Relaxed crystal structures

Li2Co3SbO8 (R-3m), relaxed in r2SCAN+U:
{"group": "R-3m", "cell": {"a": 5.715, "c": 14.412}, "sites": [["Li", "6c", 0, 0, 0.3732], ["Co", "9d", 0.5, 0, 0.5], ["Sb", "3a", 0, 0, 0], ["O", "6c", 0, 0, 0.2343], ["O", "18h", 0.1527, 0.8473, 0.09]]}

Li3Co4O8 (R-3m), relaxed in r2SCAN+U:
{"group": "R-3m", "cell": {"a": 5.602, "c": 14.159}, "sites": [["Li", "9e", 0.5, 0, 0], ["Co", "9d", 0.5, 0, 0.5], ["Co", "3b", 0, 0, 0.5], ["O", "6c", 0, 0, 0.2394], ["O", "18h", 0.1704, 0.8296, 0.0964]]}

Li3Co5O8 (R-3m), relaxed in r2SCAN:
{"group": "R-3m", "cell": {"a": 5.736, "c": 14.244}, "sites": [["Li", "9e", 0.5, 0, 0], ["Co", "9d", 0.5, 0, 0.5], ["Co", "3b", 0, 0, 0.5], ["Co", "3a", 0, 0, 0], ["O", "6c", 0, 0, 0.2386], ["O", "18h", 0.1579, 0.8421, 0.0922]]}

LiMg2CoO4 (R-3m), relaxed in r2SCAN+U:
{"group": "R-3m", "cell": {"a": 2.964, "c": 28.886}, "sites": [["Li", "3a", 0, 0, 0], ["Mg", "6c", 0, 0, 0.7418], ["Co", "3b", 0, 0, 0.5], ["O", "6c", 0, 0, 0.3797], ["O", "6c", 0, 0, 0.1329]]}

Li2Co3TeO8 (C2/m), relaxed in r2SCAN+U:
{"group": "C2/m", "cell": {"a": 10.151, "b": 5.736, "c": 6.087, "beta": 125.91}, "sites": [["Li", "4i", 0.3716, 0, 0.1492], ["Co", "2a", 0, 0, 0], ["Co", "4f", 0.25, 0.25, 0.5], ["Te", "2c", 0, 0, 0.5], ["O", "4i", 0.2388, 0, 0.7125], ["O", "4i", 0.2419, 0, 0.2863], ["O", "8j", 0.0131, 0.232, 0.2841]]}

Li3Co5O8 (R-3m), relaxed in r2SCAN+U:
{"group": "R-3m", "cell": {"a": 2.875, "c": 58.869}, "sites": [["Li", "3a", 0, 0, 0], ["Li", "6c", 0, 0, 0.7942], ["Co", "6c", 0, 0, 0.7055], ["Co", "6c", 0, 0, 0.0883], ["Co", "3b", 0, 0, 0.5], ["O", "6c", 0, 0, 0.3554], ["O", "6c", 0, 0, 0.7385], ["O", "6c", 0, 0, 0.4387], ["O", "6c", 0, 0, 0.1497]]}
